Relaxed structures: AgAl with Zn on 1 of 10 Ag sites and Ga on 3 of 10 Al sites

The cell and atoms relaxed within their starting symmetry. The learned potential PET-MAD chose the sites of any additives.

The crystal (Ag9Al7Ga3Zn), relaxed in r2SCAN:
20
Lattice="5.0739 0.0066 -0.0029 2.5467 7.3477 -0.0033 1.6902 2.9379 8.8608" pbc="T T T"
Al 0.83 1.476 1.113
Al 3.365 2.933 1.109
Al 5.93 4.398 1.105
Al 3.39 5.881 1.093
Al 5.943 7.359 1.105
Ag 2.535 4.414 3.249
Ag 5.078 5.873 3.231
Ag 2.551 1.467 3.266
Ag 5.068 2.932 3.27
Ag 7.623 7.362 3.265
Zn 6.757 8.824 5.492
Ag 1.691 2.921 5.614
Ag 4.248 4.404 5.603
Ag 6.783 5.899 5.601
Ag 4.235 7.367 5.606
Ga 3.401 2.958 7.775
Al 5.921 4.428 7.757
Al 3.385 5.868 7.754
Ga 5.942 7.34 7.773
Ga 8.432 8.82 7.766
